Relaxed structures from a DFT study of Pd on Al's site at the antiphase boundary on (112) in NiAl (Pm-3m)

They can include metastable forms and reference structures, such as a clean host or a free molecule. Learned potentials proposed many of the starting structures, and made any amorphous part.

A guest at one site (Al83Ni84Pd), relaxed in r2SCAN:
168
Lattice="8.1003 0 0 0 9.9208 0 -2.0251 -2.4997 24.6949" pbc="T T T"
Al 2.025 0.84 0.509
Al 6.075 0.839 0.51
Ni 2.025 3.321 0.509
Ni 6.074 3.32 0.51
Al 2.025 5.801 0.509
Al 6.075 5.8 0.511
Ni 2.025 8.282 0.514
Ni 6.075 8.281 0.516
Ni 0.001 1.668 1.677
Ni 4.05 1.664 1.678
Al 0 4.148 1.676
Al 4.05 4.146 1.68
Ni 0 6.625 1.677
Ni 4.05 6.624 1.683
Al 0 9.108 1.68
Al 4.05 9.105 1.684
Al 2.026 2.495 2.846
Al 6.075 2.494 2.847
Ni 2.025 4.974 2.85
Ni 6.076 4.974 2.85
Ni 2.024 0.014 2.853
Ni 6.077 0.014 2.852
Al 2.024 7.454 2.853
Al 6.076 7.454 2.854
Al 0 0.846 4.021
Al 4.05 0.838 4.02
Ni 0.001 3.325 4.007
Ni 4.05 3.319 4.015
Al 0 5.809 4.019
Al 4.051 5.799 4.03
Ni 0 8.291 4.022
Ni 4.05 8.27 4.026
Ni 2.027 1.676 5.182
Ni 6.074 1.675 5.183
Al 2.026 4.158 5.188
Al 6.074 4.158 5.189
Ni 2.026 6.641 5.199
Ni 6.076 6.642 5.2
Al 2.025 9.116 5.189
Al 6.075 9.116 5.189
Al 0 2.515 6.338
Ni 0 0.031 6.376
Ni 4.05 0.013 6.363
Al 4.05 2.491 6.364
Ni 0 5.008 6.356
Ni 4.05 4.973 6.382
Al 0 7.474 6.363
Al 4.05 7.451 6.385
Al 2.036 0.852 7.517
Al 6.065 0.851 7.517
Ni 2.026 3.326 7.516
Ni 6.074 3.326 7.517
Al 2.027 5.812 7.536
Al 6.073 5.811 7.536
Ni 2.005 8.306 7.524
Ni 6.095 8.304 7.524
Ni 0 1.693 8.61
Al 4.05 -0.863 8.703
Ni 4.051 1.643 8.741
Al 4.05 4.094 8.713
Al 0 4.152 8.685
Ni 0 6.66 8.696
Al 0 -0.775 8.802
Ni 4.05 6.575 8.758
Ni 2.079 0.038 9.788
Ni 6.021 0.037 9.788
Ni 2.018 4.986 9.831
Ni 6.082 4.985 9.83
Al 1.973 2.533 9.851
Al 6.129 2.531 9.851
Al 2.018 7.518 9.852
Al 6.082 7.516 9.851
Al 4.051 0.618 11.005
Al 4.05 5.568 11
Al -0.001 5.728 10.954
Pd 0 0.814 11.142
Ni 4.051 3.077 11.07
Ni 0 3.402 11.085
Ni 4.05 8.024 11.088
Ni -0.001 8.087 11.144
Ni 2.109 -0.745 12.283
Ni 5.99 -0.745 12.283
Ni 2.086 4.259 12.293
Ni 6.016 4.26 12.294
Al 1.999 1.754 12.37
Al 6.102 1.754 12.37
Al 2.043 6.729 12.395
Al 6.057 6.729 12.396
Al 0 -0.103 13.437
Ni 4.05 2.437 13.525
Al 0 4.867 13.491
Al 4.05 -0.055 13.569
Ni 0 2.447 13.561
Al 4.05 4.901 13.569
Ni 0.001 7.364 13.561
Ni 4.05 7.428 13.564
Ni 2.013 0.821 14.647
Ni 6.088 0.821 14.648
Al 2.031 3.309 14.665
Al 6.069 3.308 14.665
Ni 2.016 5.779 14.655
Ni 6.084 5.779 14.655
Al 2.02 8.275 14.673
Al 6.08 8.275 14.673
Ni 0 -0.839 15.825
Al 0 1.63 15.84
Al 4.05 1.633 15.841
Ni 0 4.105 15.846
Ni 4.05 -0.856 15.879
Ni 4.05 4.104 15.876
Al 0 6.591 15.851
Al 4.05 6.592 15.852
Al 2.02 -0.015 17.009
Al 6.079 -0.015 17.01
Ni 2.024 2.46 17.012
Ni 6.076 2.46 17.012
Al 2.022 4.944 17.013
Al 6.078 4.944 17.012
Ni 2.023 7.42 17.015
Ni 6.077 7.419 17.014
Al 0 -1.662 18.178
Al 4.05 -1.673 18.195
Ni 0 0.817 18.181
Ni 4.05 0.806 18.179
Al 0 3.295 18.185
Al 4.05 3.287 18.193
Ni 0 5.778 18.187
Ni 4.05 5.766 18.188
Ni 2.022 -0.833 19.358
Ni 6.078 -0.833 19.358
Al 2.025 1.643 19.354
Al 6.075 1.644 19.354
Ni 2.023 4.128 19.361
Ni 6.077 4.128 19.36
Al 2.025 6.605 19.356
Al 6.075 6.605 19.356
Al -0.001 -0.005 20.524
Al 4.05 -0.01 20.525
Ni 0 2.476 20.523
Ni 4.049 2.469 20.526
Al 0 4.956 20.527
Al 4.05 4.951 20.529
Ni 0 7.437 20.523
Ni 4.05 7.429 20.527
Al 2.025 -1.661 21.696
Al 6.075 -1.66 21.696
Ni 2.025 0.82 21.695
Ni 6.074 0.821 21.697
Al 2.025 3.299 21.697
Al 6.075 3.3 21.696
Ni 2.025 5.78 21.698
Ni 6.075 5.78 21.698
Ni 0.001 -0.834 22.862
Ni 4.05 -0.836 22.865
Al 0 1.647 22.864
Al 4.049 1.645 22.866
Ni 0 4.128 22.864
Ni 4.05 4.124 22.866
Al 0 6.608 22.867
Al 4.05 6.605 22.869
Al 2.025 -0.007 24.034
Al 6.075 -0.007 24.034
Ni 2.025 2.474 24.036
Ni 6.075 2.473 24.033
Al 2.025 4.954 24.038
Al 6.075 4.954 24.036
Ni 2.025 7.433 24.037
Ni 6.075 7.435 24.036

A guest at one site (Al83Ni84Pd), relaxed in r2SCAN:
168
Lattice="8.1003 0 0 0 9.9208 0 -2.0251 -2.4997 24.6949" pbc="T T T"
Al 2.025 0.825 0.505
Al 6.075 0.824 0.507
Ni 2.025 3.307 0.507
Ni 6.075 3.306 0.508
Al 2.025 5.787 0.508
Al 6.075 5.785 0.511
Ni 2.025 8.265 0.509
Ni 6.075 8.264 0.511
Ni 0.002 1.644 1.671
Ni 4.049 1.644 1.672
Al -0.001 4.126 1.675
Al 4.051 4.127 1.675
Ni 0.001 6.603 1.678
Ni 4.049 6.604 1.678
Al 0.001 9.084 1.677
Al 4.049 9.084 1.676
Ni 2.026 -0.008 2.845
Ni 6.075 -0.022 2.845
Al 2.025 2.468 2.841
Al 6.076 2.465 2.839
Ni 2.025 4.948 2.844
Al 2.025 7.427 2.847
Ni 6.075 4.947 2.852
Al 6.076 7.422 2.85
Al 0 0.808 4.007
Al 4.05 0.808 4.007
Ni 0 3.284 4.004
Ni 4.051 3.285 4.004
Al 0.001 5.766 4.024
Al 4.049 5.766 4.024
Ni 0.001 8.249 4.017
Ni 4.05 8.249 4.016
Ni 2.025 1.633 5.182
Ni 6.076 1.624 5.168
Al 2.025 4.121 5.171
Al 6.076 4.107 5.183
Ni 2.025 6.605 5.19
Ni 6.076 6.581 5.194
Al 2.025 9.08 5.174
Al 6.075 9.065 5.181
Ni 0.008 -0.024 6.344
Ni 4.042 -0.024 6.344
Al -0.008 2.451 6.338
Al 4.058 2.452 6.339
Ni -0.001 4.92 6.379
Ni 4.052 4.92 6.378
Al 0.002 7.402 6.357
Al 4.049 7.402 6.357
Ni 2.025 3.297 7.435
Al 6.075 0.771 7.498
Ni 6.076 3.279 7.515
Al 6.075 5.732 7.532
Al 2.026 5.766 7.519
Ni 6.075 8.203 7.499
Ni 2.025 8.27 7.484
Al 2.025 0.835 7.561
Ni -0.061 1.567 8.634
Ni 4.111 1.568 8.635
Ni -0.017 6.538 8.714
Ni 4.068 6.537 8.714
Al -0.015 9.016 8.683
Al 4.066 9.016 8.683
Al 0.058 4.02 8.759
Al 3.992 4.02 8.759
Ni 2.025 -0.141 9.784
Ni 6.076 -0.025 9.823
Al 6.075 2.471 9.816
Ni 6.076 4.907 9.82
Ni 2.025 5.057 9.83
Al 2.026 7.446 9.803
Al 6.075 7.45 9.833
Pd 2.024 2.459 9.968
Al 0.036 0.723 10.937
Al 4.015 0.722 10.936
Al -0.016 5.657 10.996
Al 4.066 5.656 10.996
Ni -0.003 8.138 11.087
Ni 4.053 8.137 11.088
Ni -0.14 3.207 11.193
Ni 4.19 3.205 11.194
Ni 2.025 -0.583 12.267
Ni 6.075 -0.62 12.285
Ni 2.026 4.385 12.271
Ni 6.075 4.4 12.322
Al 2.026 1.915 12.361
Al 6.075 1.859 12.394
Al 2.026 6.84 12.38
Al 6.075 6.837 12.411
Al -0.003 -0.022 13.518
Al 4.053 -0.021 13.518
Ni 0.007 2.472 13.602
Ni 4.043 2.472 13.604
Al 0.004 4.929 13.552
Al 4.046 4.93 13.552
Ni 0.005 7.45 13.57
Ni 4.046 7.451 13.572
Ni 2.025 0.889 14.625
Ni 2.025 5.852 14.643
Ni 6.075 0.875 14.654
Al 2.025 3.377 14.684
Al 6.075 3.37 14.69
Ni 6.075 5.841 14.665
Al 2.025 8.342 14.673
Al 6.075 8.334 14.682
Ni 0.003 -0.799 15.863
Ni 4.047 -0.799 15.863
Al 0.003 1.673 15.866
Al 4.047 1.673 15.867
Ni 0.002 4.155 15.883
Ni 4.048 4.155 15.883
Al 0.002 6.64 15.856
Al 4.048 6.639 15.856
Al 2.024 0.03 17.012
Al 6.075 0.021 17.018
Ni 2.024 2.505 17.026
Ni 6.075 2.495 17.028
Al 2.025 4.991 17.018
Al 6.075 4.983 17.023
Ni 2.025 7.467 17.016
Ni 6.075 7.451 17.016
Al -0.001 -1.638 18.191
Al 4.051 -1.638 18.191
Ni 0 0.84 18.192
Ni 4.05 0.84 18.191
Al 0 3.321 18.202
Al 4.05 3.321 18.202
Ni 0 5.801 18.191
Ni 4.048 5.801 18.191
Ni 2.025 -0.809 19.361
Ni 6.075 -0.811 19.364
Al 2.025 1.668 19.361
Al 6.075 1.665 19.364
Ni 6.075 4.15 19.368
Ni 2.025 4.155 19.368
Al 2.025 6.631 19.358
Al 6.075 6.628 19.36
Al -0.001 0.008 20.53
Al 4.05 0.008 20.53
Ni -0.001 2.488 20.532
Ni 4.05 2.488 20.531
Al -0.001 4.969 20.532
Al 4.05 4.969 20.532
Ni -0.001 7.448 20.526
Ni 4.05 7.448 20.527
Al 2.025 -1.652 21.697
Al 6.076 -1.652 21.698
Ni 2.025 0.829 21.7
Ni 6.075 0.829 21.704
Al 2.025 3.309 21.699
Al 6.075 3.308 21.7
Ni 2.025 5.79 21.699
Ni 6.075 5.79 21.701
Ni 0.001 -0.832 22.865
Ni 4.05 -0.834 22.863
Al 0 1.647 22.867
Al 4.05 1.647 22.867
Ni 0 4.125 22.865
Ni 4.05 4.127 22.867
Al 0 6.607 22.867
Al 4.05 6.608 22.868
Al 2.026 -0.014 24.034
Al 6.075 -0.015 24.035
Ni 2.025 2.465 24.034
Ni 6.075 2.465 24.034
Al 2.025 4.946 24.036
Al 6.075 4.946 24.037
Ni 2.025 7.426 24.033
Ni 6.076 7.427 24.035

A guest at one site (Al83Ni84Pd), relaxed in r2SCAN:
168
Lattice="8.1003 0 0 0 9.9208 0 -2.0251 -2.4997 24.6949" pbc="T T T"
Al 2.025 0.845 0.508
Al 6.075 0.847 0.505
Ni 2.024 3.324 0.514
Ni 6.075 3.326 0.515
Al 2.024 5.804 0.512
Al 6.076 5.806 0.51
Ni 2.022 8.285 0.513
Ni 6.077 8.287 0.512
Ni 0 1.673 1.679
Ni 4.05 1.681 1.675
Al 0 4.156 1.685
Al 4.05 4.157 1.683
Ni 0.001 6.636 1.683
Ni 4.05 6.635 1.681
Al 0 9.114 1.687
Al 4.051 9.119 1.672
Ni 2.027 0.029 2.842
Ni 6.074 0.03 2.842
Al 2.024 2.507 2.855
Al 6.077 2.508 2.855
Ni 2.025 4.991 2.858
Ni 6.076 4.992 2.859
Al 2.02 7.468 2.851
Al 6.08 7.468 2.85
Al 0 0.862 4.021
Al 4.05 0.861 4.015
Ni 0 3.342 4.024
Ni 4.05 3.337 4.019
Al 0 5.822 4.034
Al 4.05 5.821 4.023
Ni 0 8.292 4.045
Ni 4.05 8.296 3.994
Ni 2.032 1.691 5.203
Ni 6.069 1.691 5.203
Al 2.022 4.176 5.193
Al 6.078 4.176 5.193
Ni 2.014 6.66 5.198
Ni 6.087 6.66 5.198
Al 2.032 9.141 5.17
Al 6.069 9.142 5.17
Ni 0 0.063 6.317
Al 4.05 7.476 6.336
Ni 4.05 0.066 6.361
Al 0 2.525 6.372
Al 4.05 2.521 6.366
Ni 0 5.021 6.38
Ni 4.05 5.004 6.359
Al 0 7.505 6.452
Ni 2.043 3.352 7.516
Ni 6.058 3.354 7.517
Al 2.031 5.844 7.538
Al 6.069 5.845 7.537
Ni 2.117 8.312 7.451
Ni 5.983 8.313 7.452
Al 1.989 0.858 7.556
Al 6.111 0.859 7.555
Al 4.049 -0.756 8.711
Ni 4.05 1.737 8.724
Al 0 4.121 8.703
Al 4.05 4.2 8.704
Ni 4.05 6.706 8.734
Pd 0.001 -0.863 8.762
Ni 0.001 1.745 8.756
Ni 0 6.485 8.803
Ni 2.066 5.111 9.842
Ni 6.034 5.109 9.839
Al 1.975 7.657 9.826
Al 6.126 7.655 9.827
Ni 2.128 0.216 9.88
Ni 5.97 0.212 9.875
Al 2.042 2.666 9.868
Al 6.059 2.663 9.868
Al -0.002 0.445 10.915
Al 4.051 0.814 11.044
Al -0.001 5.44 11.017
Al 4.051 5.761 10.994
Ni 0.001 2.95 11.148
Ni 4.051 3.306 11.099
Ni 4.05 8.215 11.071
Ni 0.001 7.871 11.219
Ni 1.983 -0.735 12.261
Ni 6.118 -0.735 12.259
Ni 1.958 4.226 12.275
Ni 6.143 4.226 12.274
Al 1.934 1.731 12.365
Al 6.166 1.732 12.366
Al 1.969 6.705 12.363
Al 6.133 6.705 12.364
Al 4.05 -0.153 13.5
Al 0 -0.08 13.544
Ni 4.05 2.332 13.453
Al 4.05 4.808 13.478
Ni 4.05 7.31 13.474
Ni 0 2.465 13.618
Al 0 4.888 13.591
Ni 0.001 7.404 13.624
Ni 2.036 0.79 14.638
Ni 6.064 0.79 14.638
Ni 2.048 5.75 14.638
Ni 6.052 5.751 14.638
Al 2.047 3.279 14.661
Al 6.054 3.279 14.662
Al 2.04 8.241 14.663
Al 6.06 8.24 14.663
Al 4.05 1.608 15.817
Ni 4.05 4.09 15.842
Al 4.05 6.569 15.824
Ni 0 -0.891 15.862
Ni 4.05 -0.876 15.85
Al 0 1.592 15.858
Ni 0 4.063 15.879
Al 0 6.555 15.865
Al 2.027 -0.042 17.005
Al 6.073 -0.042 17.005
Ni 2.035 2.431 17.006
Ni 6.064 2.432 17.007
Al 2.03 4.919 17.006
Al 6.071 4.919 17.007
Ni 2.036 7.393 17.009
Ni 6.064 7.392 17.009
Al -0.001 -1.7 18.188
Al 4.05 -1.684 18.183
Ni 0 0.775 18.18
Ni 4.049 0.8 18.173
Al 0 3.258 18.193
Al 4.05 3.277 18.18
Ni 0 5.734 18.18
Ni 4.05 5.76 18.181
Ni 2.025 -0.849 19.357
Ni 6.075 -0.85 19.36
Al 2.025 1.626 19.351
Al 6.075 1.625 19.351
Ni 2.027 4.111 19.358
Ni 6.074 4.109 19.359
Al 2.024 6.587 19.352
Al 6.076 6.586 19.352
Al 0 -0.025 20.525
Al 4.05 -0.017 20.52
Ni 0 2.454 20.528
Ni 4.05 2.464 20.518
Al 0 4.935 20.526
Al 4.05 4.943 20.523
Ni 0 7.413 20.527
Ni 4.05 7.424 20.519
Al 2.025 -1.669 21.692
Al 6.075 -1.671 21.695
Ni 2.024 0.812 21.694
Ni 6.075 0.809 21.696
Al 2.025 3.291 21.695
Al 6.075 3.29 21.696
Ni 2.024 5.772 21.695
Ni 6.076 5.771 21.696
Ni -0.001 -0.843 22.864
Ni 4.051 -0.839 22.857
Al 0 1.639 22.868
Al 4.05 1.642 22.864
Ni 0 4.119 22.867
Ni 4.051 4.122 22.861
Al 0 6.599 22.867
Al 4.05 6.602 22.864
Al 2.026 -0.006 24.033
Al 6.074 -0.008 24.035
Ni 2.025 2.473 24.035
Ni 6.076 2.469 24.035
Al 2.026 4.953 24.036
Al 6.074 4.952 24.037
Ni 2.024 7.434 24.029
Ni 6.076 7.432 24.036

A guest at one site (Al83Ni84Pd), relaxed in r2SCAN:
168
Lattice="8.1003 0 0 0 9.9208 0 -2.0251 -2.4997 24.6949" pbc="T T T"
Pd 2.025 0.835 0.51
Al 6.075 0.837 0.509
Ni 6.075 3.31 0.506
Ni 2.025 3.428 0.518
Al 2.025 5.796 0.51
Al 6.075 5.797 0.509
Ni 2.025 8.166 0.507
Ni 6.075 8.285 0.519
Al 0.053 9.154 1.648
Al 3.998 9.153 1.648
Ni -0.084 1.708 1.737
Ni 4.134 1.708 1.737
Al -0.011 4.164 1.686
Al 4.061 4.164 1.686
Ni -0.01 6.651 1.68
Ni 4.061 6.651 1.681
Ni 6.075 0.015 2.844
Al 2.026 2.449 2.797
Al 6.076 7.475 2.843
Al 6.076 2.517 2.876
Ni 2.026 4.953 2.862
Ni 6.076 5.007 2.854
Al 2.025 7.44 2.858
Ni 2.026 -0.025 2.964
Al -0.009 0.842 4.038
Al 4.06 0.842 4.038
Ni 0.012 3.317 4.018
Ni 4.04 3.318 4.018
Al 0.002 5.807 4.019
Al 4.049 5.808 4.019
Ni -0.004 8.288 4.004
Ni 4.055 8.288 4.004
Ni 2.026 1.671 5.19
Ni 6.076 1.681 5.211
Al 2.026 4.144 5.185
Al 6.076 4.16 5.183
Ni 2.026 6.617 5.196
Ni 6.076 6.647 5.184
Al 2.026 9.101 5.212
Al 6.076 9.119 5.188
Ni -0.003 0.023 6.374
Ni 4.054 0.023 6.374
Al 0.002 2.496 6.369
Al 4.049 2.496 6.37
Ni 0.001 4.979 6.356
Ni 4.05 4.979 6.355
Al 0 7.457 6.362
Al 4.051 7.457 6.362
Al 2.026 0.847 7.531
Al 6.075 0.853 7.535
Ni 2.025 3.325 7.511
Ni 6.076 3.34 7.509
Al 2.026 5.805 7.528
Al 6.075 5.814 7.521
Ni 2.025 8.287 7.521
Ni 6.076 8.293 7.513
Al 0 -0.84 8.709
Al 4.051 -0.841 8.709
Ni 0.003 1.652 8.736
Ni 4.048 1.652 8.737
Al 0.002 4.122 8.703
Al 4.05 4.122 8.703
Ni 0.001 6.614 8.733
Ni 4.049 6.613 8.733
Ni 2.024 0.049 9.821
Ni 6.076 0.051 9.819
Al 2.026 2.563 9.844
Al 6.076 2.565 9.84
Ni 2.025 5.012 9.819
Ni 6.076 5.012 9.811
Al 2.026 7.522 9.847
Al 6.075 7.523 9.842
Al 0 0.674 10.993
Al 4.05 0.671 10.992
Al -0.002 5.634 10.99
Al 4.052 5.632 10.991
Ni 0 3.143 11.106
Ni 4.051 3.139 11.109
Ni -0.001 8.103 11.109
Ni 4.052 8.101 11.112
Ni 2.025 -0.659 12.273
Ni 6.075 -0.653 12.271
Ni 2.026 4.302 12.271
Ni 6.074 4.309 12.267
Al 2.026 1.811 12.387
Al 6.074 1.816 12.385
Al 2.025 6.77 12.388
Al 6.075 6.776 12.387
Al 0 -0.079 13.534
Al 4.05 -0.079 13.535
Al 0 4.882 13.534
Al 4.05 4.881 13.537
Ni 0 2.434 13.559
Ni 4.049 2.434 13.563
Ni 0.001 7.396 13.563
Ni 4.049 7.393 13.565
Ni 2.025 0.83 14.643
Ni 6.075 0.832 14.641
Ni 2.024 5.79 14.646
Ni 6.076 5.792 14.644
Al 2.024 3.322 14.674
Al 6.075 3.323 14.674
Al 2.025 8.282 14.673
Al 6.075 8.284 14.672
Al -0.001 1.635 15.846
Al 4.05 1.632 15.85
Al 0 6.593 15.849
Ni 4.049 -0.851 15.863
Ni 0 -0.848 15.863
Ni 0 4.11 15.864
Ni 4.05 4.107 15.868
Al 4.05 6.591 15.851
Al 2.025 -0.012 17.008
Al 6.074 -0.012 17.007
Ni 2.024 2.459 17.016
Ni 6.075 2.46 17.017
Al 2.024 4.946 17.013
Al 6.075 4.946 17.013
Ni 2.023 7.42 17.013
Ni 6.076 7.42 17.012
Al -0.001 -1.668 18.188
Al 4.05 -1.672 18.183
Ni -0.001 0.813 18.177
Ni 4.049 0.81 18.184
Al -0.001 3.294 18.19
Al 4.05 3.287 18.196
Ni -0.001 5.777 18.186
Ni 4.05 5.763 18.187
Ni 2.028 -0.835 19.349
Ni 6.071 -0.835 19.349
Al 2.025 1.641 19.359
Al 6.075 1.641 19.359
Ni 2.024 4.129 19.367
Ni 6.076 4.129 19.368
Al 2.023 6.601 19.352
Al 6.076 6.601 19.351
Al 0 0 20.503
Al 4.05 -0.018 20.525
Ni 0 2.483 20.521
Ni 4.05 2.454 20.532
Al 4.049 4.941 20.53
Al -0.001 4.956 20.528
Ni -0.001 7.428 20.527
Ni 4.05 7.42 20.505
Al 2.034 -1.668 21.679
Al 6.066 -1.669 21.678
Ni 2.029 0.803 21.707
Ni 6.07 0.803 21.708
Al 2.023 3.287 21.698
Al 6.077 3.287 21.698
Ni 2.013 5.774 21.694
Ni 6.086 5.774 21.694
Ni -0.001 -0.807 22.752
Al 4.05 6.574 22.84
Ni 4.05 -0.843 22.869
Al 4.05 1.617 22.873
Al 0 1.651 22.858
Ni 0 4.139 22.854
Ni 4.05 4.085 22.859
Al 0 6.642 22.918
Ni 2.035 2.441 24.034
Ni 6.065 2.441 24.033
Al 2.036 4.929 24.029
Al 6.064 4.929 24.029
Ni 2.109 7.385 23.974
Ni 5.991 7.385 23.974
Al -1.973 -0.06 24.066
Al 1.973 -0.06 24.065

A guest at one site (Al83Ni84Pd), relaxed in r2SCAN:
168
Lattice="8.1003 0 0 0 9.9208 0 -2.0251 -2.4997 24.6949" pbc="T T T"
Al 2.077 0.888 0.479
Al 6.024 0.888 0.479
Al 2.015 5.819 0.516
Al 6.086 5.819 0.516
Ni 2.014 8.308 0.515
Ni 6.086 8.308 0.516
Ni 1.942 3.365 0.573
Ni 6.159 3.364 0.573
Al 4.05 4.104 1.628
Ni 0 1.667 1.673
Al 0 4.172 1.707
Ni 4.051 6.607 1.689
Ni 0 6.659 1.683
Al 0 9.129 1.674
Al 4.05 9.095 1.689
Ni 4.052 1.628 1.792
Ni 2.021 0.024 2.841
Ni 6.08 0.024 2.841
Al 2.027 7.46 2.848
Al 6.074 7.46 2.848
Al 2.017 2.494 2.867
Al 6.085 2.495 2.867
Ni 2.037 4.974 2.854
Ni 6.065 4.975 2.854
Al 0 0.846 4.023
Al 4.05 0.828 4.045
Ni 0.001 3.324 4.035
Ni 4.051 3.316 4.013
Al 0.001 5.808 4.018
Al 4.05 5.793 4.02
Ni 0.001 8.29 4.007
Ni 4.051 8.261 4.02
Ni 2.022 1.672 5.204
Ni 6.079 1.672 5.203
Al 2.027 4.152 5.19
Al 6.074 4.152 5.19
Ni 2.026 6.629 5.187
Ni 6.075 6.628 5.186
Al 2.025 9.113 5.183
Al 6.076 9.113 5.183
Ni 0 0.021 6.363
Ni 4.051 0.018 6.37
Al 0 2.497 6.373
Al 4.051 2.494 6.368
Ni 0 4.988 6.36
Ni 4.051 4.975 6.36
Al 0 7.459 6.36
Al 4.051 7.452 6.366
Al 2.025 0.848 7.532
Al 6.076 0.848 7.532
Ni 2.027 3.332 7.514
Ni 6.074 3.333 7.515
Al 2.026 5.81 7.526
Al 6.075 5.81 7.527
Ni 2.026 8.293 7.512
Ni 6.075 8.293 7.511
Al 0 -0.839 8.704
Al 4.051 -0.841 8.707
Ni 0.001 1.652 8.737
Ni 4.05 1.651 8.736
Al 0 4.122 8.703
Al 4.051 4.12 8.705
Ni 0 6.614 8.731
Ni 4.051 6.613 8.734
Ni 2.025 0.05 9.819
Ni 6.076 0.051 9.82
Al 2.025 2.563 9.842
Al 6.076 2.564 9.843
Ni 2.025 5.01 9.814
Ni 6.075 5.011 9.816
Al 2.025 7.522 9.841
Al 6.076 7.524 9.842
Al 0 0.671 10.992
Al 4.05 0.67 10.992
Al 0.001 5.632 10.99
Al 4.049 5.63 10.991
Ni 0.001 3.141 11.107
Ni 4.05 3.138 11.106
Ni 0.002 8.1 11.108
Ni 4.049 8.099 11.109
Ni 2.025 -0.657 12.271
Ni 6.075 -0.66 12.269
Ni 2.026 4.303 12.268
Ni 6.074 4.302 12.269
Al 2.025 1.812 12.384
Al 6.075 1.81 12.385
Al 2.026 6.772 12.386
Al 6.075 6.77 12.387
Al -0.001 -0.082 13.534
Al 4.05 -0.082 13.535
Al -0.001 4.878 13.534
Al 4.05 4.88 13.536
Ni 0 2.43 13.557
Ni 4.05 2.432 13.558
Ni 0 7.391 13.56
Ni 4.05 7.392 13.562
Ni 2.025 0.831 14.64
Ni 6.075 0.829 14.64
Ni 2.025 5.789 14.643
Ni 6.075 5.788 14.645
Al 2.025 3.322 14.67
Al 6.075 3.32 14.673
Al 2.025 8.282 14.672
Al 6.075 8.28 14.674
Al -0.001 1.633 15.845
Al 4.051 1.633 15.845
Ni 0.001 -0.852 15.862
Ni 4.048 -0.851 15.863
Ni 0 4.109 15.866
Ni 4.049 4.109 15.865
Al 0 6.592 15.85
Al 4.049 6.592 15.85
Al 2.024 -0.012 17.009
Al 6.075 -0.016 17.004
Ni 2.025 2.463 17.007
Ni 6.075 2.46 17.014
Al 2.025 4.95 17.011
Al 6.075 4.943 17.017
Ni 2.025 7.427 17.016
Ni 6.075 7.414 17.017
Al 0.001 -1.671 18.187
Al 4.048 -1.671 18.187
Ni -0.004 0.809 18.173
Ni 4.053 0.809 18.173
Al -0.001 3.289 18.194
Al 4.05 3.289 18.194
Ni 0 5.774 18.191
Ni 4.049 5.773 18.19
Ni 6.074 -0.843 19.341
Al 2.025 1.653 19.332
Ni 2.024 -0.835 19.364
Al 6.075 1.635 19.354
Ni 2.025 4.141 19.357
Ni 6.075 4.112 19.37
Al 2.025 6.609 19.357
Al 6.075 6.594 19.358
Al -0.01 -0.014 20.51
Al 4.058 -0.013 20.51
Ni -0.005 2.457 20.535
Ni 4.054 2.457 20.535
Al 0.001 4.942 20.528
Al 4.048 4.942 20.528
Ni 0.01 7.427 20.523
Ni 4.038 7.428 20.523
Ni 2.024 0.853 21.585
Al 6.075 -1.691 21.67
Al 2.025 -1.623 21.749
Ni 6.075 0.814 21.704
Al 2.025 3.307 21.688
Al 6.075 3.273 21.703
Ni 6.075 5.742 21.694
Ni 2.024 5.795 21.688
Ni -0.083 -0.883 22.803
Ni 4.134 -0.884 22.804
Al 0.051 1.593 22.898
Al 3.998 1.593 22.898
Ni -0.01 4.094 22.861
Ni 4.061 4.094 22.861
Al -0.011 6.583 22.861
Al 4.061 6.583 22.86
Pd 2.025 -0.009 24.036
Al 6.075 -0.009 24.036
Ni 6.075 2.464 24.03
Ni 2.025 2.582 24.04
Al 2.025 4.951 24.036
Al 6.075 4.951 24.036
Ni 2.025 7.32 24.031
Ni 6.076 7.439 24.042
